Relaxed surfaces of Ag5Ga6O12 (I-4)

Miller indices refer to the conventional cell with roughly a = 5.0 Å, c = 25.2 Å. A slab's termination, or an adsorbate's site, needn't be the most stable one. Unless it was free, the lattice is the bulk crystal's, which may come from another functional.

A (103) slab (15 Ag, 18 Ga and 36 O atoms, net moment 2.4 μB), relaxed in r2SCAN with the first 23 atoms held:
69
Lattice="5.0911 0 0 -2.5455 14.3932 0 0 0 26.5042" pbc="T T F"
Ag 0 1.506 11.533
Ag 0 11.074 11.515
O -1.669 9.508 12.044
O 0.867 4.737 12.075
O 0.835 14.354 12.079
Ag 0 7.727 12.424
Ag 2.546 12.811 12.603
Ag 2.546 3.502 12.782
O 1.279 1.508 13.503
O 3.837 6.266 13.49
O 1.282 11.031 13.506
Ga 2.546 0.19 13.712
Ga 0 4.939 13.682
Ga 2.546 9.689 13.651
O 4.224 3.406 14.202
O 1.669 8.164 14.191
O -0.835 13.014 14.22
Ga 2.546 6.624 14.736
Ga 0 1.904 14.785
Ga 0 11.46 14.761
O -1.282 10.144 14.922
O 3.812 0.577 14.989
O 1.255 5.347 14.959
Ag -0.535 4.853 7.627
O -1.737 12.094 7.643
Ag -0.051 13.367 7.606
O 3.537 3.006 7.792
O 0.62 6.648 7.85
Ag -0.073 1.601 8.506
Ag -0.162 10.761 8.534
Ag 2.364 6.186 8.954
O -1.314 8.875 9.095
O 1.407 13.861 9.195
Ga 2.55 2.934 9.34
O 1.17 4.145 9.275
Ga -0.102 7.537 9.301
Ga 2.592 12.421 9.269
O 1.76 1.296 9.745
O 1.715 10.883 9.86
O -1.001 6.139 10.183
Ga 2.549 9.303 10.405
Ga 0.036 14.187 10.434
O 1.238 8.015 10.497
Ga -0.096 4.564 10.557
O -1.246 12.869 10.582
O 3.71 3.254 10.767
Ag -0.016 8.298 15.751
Ag 2.554 13.128 15.793
O 0.824 2.072 16.403
O 3.418 6.81 16.363
O 0.835 11.683 16.383
Ag 0.022 5.162 16.784
Ag 2.544 10.184 16.947
Ag 2.569 0.848 17.041
O 1.403 8.344 17.865
O -1.076 13.244 17.917
Ga 2.591 6.932 18.038
Ga 0.102 2.18 18.115
Ga 0.057 11.791 18.085
O 4.176 3.706 18.171
O 1.689 5.395 18.401
O 4.257 0.672 18.524
O -0.832 10.265 18.503
Ga 2.474 3.828 18.652
Ga -0.174 8.62 18.668
Ga 2.418 13.439 18.692
O 1.612 2.366 19.115
O -1.184 7.302 19.225
O 1.437 12.089 19.22

A (103) slab (15 Ag, 18 Ga and 36 O atoms, net moment 0.7 μB), relaxed in r2SCAN with the first 28 atoms held:
69
Lattice="5.0911 0 0 -2.5455 14.3932 0 0 0 27.8737" pbc="T T F"
O 0.867 4.737 11.515
O -1.669 9.508 11.484
O 0.835 14.354 11.519
Ag 0 7.727 11.864
Ag 2.546 12.811 12.043
Ag 2.546 3.502 12.222
O 1.279 1.508 12.943
O 3.837 6.266 12.93
O 1.282 11.031 12.946
Ga 0 4.939 13.122
Ga 2.546 9.689 13.091
Ga 2.546 0.19 13.152
O 4.224 3.406 13.642
O 1.669 8.164 13.631
O -0.835 13.014 13.66
Ga 0 1.904 14.225
Ga 2.546 6.624 14.176
Ga 0 11.46 14.201
O 3.812 0.577 14.429
O 1.255 5.347 14.399
O -1.282 10.144 14.362
Ag 0 8.372 15.271
Ag 2.546 13.198 15.288
O 0.867 2.036 15.831
O 3.422 6.806 15.8
O 0.835 11.653 15.834
Ag 0 5.026 16.179
Ag 2.546 10.11 16.358
O 1.001 7.14 7.492
Ag 2.555 6.568 8.543
O 3.343 8.483 8.525
O 1.405 14.092 8.64
O 1.703 4.677 8.772
Ga -0.028 7.85 8.78
Ga 2.409 12.745 9.136
Ga 2.588 3.16 9.242
O 1.884 11.064 9.221
O 1.769 1.625 9.493
O 4.332 3.27 9.467
O -0.825 6.311 9.644
Ga 2.616 0.035 9.822
Ga 0.153 4.791 9.845
Ga 2.506 9.494 9.886
O -1.096 13.002 9.926
O 0.886 8.659 10.126
Ag -0.005 11.187 10.915
Ag -0.092 1.649 11.04
Ag 2.66 0.825 16.49
O 1.22 8.345 17.194
Ga 2.521 7.053 17.36
O -1.037 13.251 17.385
Ga 0.122 2.27 17.496
O 3.944 3.61 17.472
Ga 0.077 11.789 17.532
O 1.67 5.488 17.871
O 4.326 0.769 18.122
Ga 2.454 13.53 18.124
O -0.766 10.304 18.161
Ga 2.559 4.02 18.614
Ga 0.07 8.7 18.629
O 3.725 7.549 18.654
O 1.505 12.128 18.656
O 1.347 2.658 18.838
Ag -0.111 5.74 19.227
Ag 2.455 10.035 19.427
O 3.182 4.684 20.249
O 1.058 8.532 20.16
Ag -0.139 3.315 20.346
Ag 2.178 6.695 20.43

A (105) slab (15 Ag, 18 Ga and 36 O atoms, net moment 0.9 μB), relaxed in r2SCAN with the first 23 atoms held:
69
Lattice="5.0911 0 0 -2.5455 17.6307 0 0 0 24.4874" pbc="T T F"
O -1.679 15.245 10.723
Ag 0 13.874 11.105
Ga 0 10.435 11.197
O 3.809 5.835 11.284
O -0.835 8.789 11.305
O -1.266 11.764 11.316
Ga 0 7.151 11.449
Ag 0 3.895 11.731
Ag 0 0.428 11.793
O 3.422 2.247 11.86
Ga 2.546 15.047 12.33
O 1.266 10.498 12.529
O 1.679 13.434 12.459
O 1.291 16.381 12.469
Ga 2.546 11.834 12.657
Ag 2.546 8.569 12.929
O 0.835 6.938 13.08
Ag 2.546 5.313 13.211
Ga 2.546 2.029 13.463
O 1.669 0.419 13.613
O 1.282 3.366 13.65
O -1.291 15.13 13.668
Ga 0 16.423 13.764
O 1.031 0.95 7.296
O 3.67 9.728 7.59
O -0.659 12.678 7.628
Ag 3.91 7.693 7.829
O -0.818 15.771 7.993
Ga 0.09 14.214 8.054
Ag 2.588 0.099 8.165
Ga -0.389 10.994 8.184
O 3.469 5.735 8.268
O 1.822 14.23 8.409
Ga 0.015 1.227 8.746
O 3.426 1.997 8.699
Ag 0.052 4.634 8.852
Ga 2.744 15.663 9.083
O 1.754 17.169 9.166
O 0.797 10.801 9.544
Ag 2.402 9.067 9.621
Ag 2.558 12.442 9.584
Ga 2.596 5.82 9.877
O 1.773 4.165 10.055
O 1.307 7.097 10.146
O 0.999 1.52 10.251
Ga 2.534 2.51 10.271
O 3.354 11.542 14.254
Ag 0.097 10.316 14.641
Ga 0.049 6.706 14.742
O 3.81 2.138 14.792
O 4.254 5.111 14.874
Ga -0.015 3.427 14.979
O -1.069 8.147 14.977
Ag 0.031 0.209 15.287
O 0.838 16.303 15.429
Ag 2.698 14.747 15.561
Ga 2.425 8.247 15.77
O 1.46 6.761 15.934
Ga 2.683 11.42 15.973
Ag 2.489 4.59 16.088
O 1.758 9.837 16.149
O 1.676 12.901 16.357
O 0.793 3.47 16.627
Ga 0 12.946 16.924
Ga -0.18 16.202 16.935
O -0.902 11.444 16.993
Ag 1.496 1.665 17.186
O -0.669 14.535 17.367
O -0.5 17.558 17.971
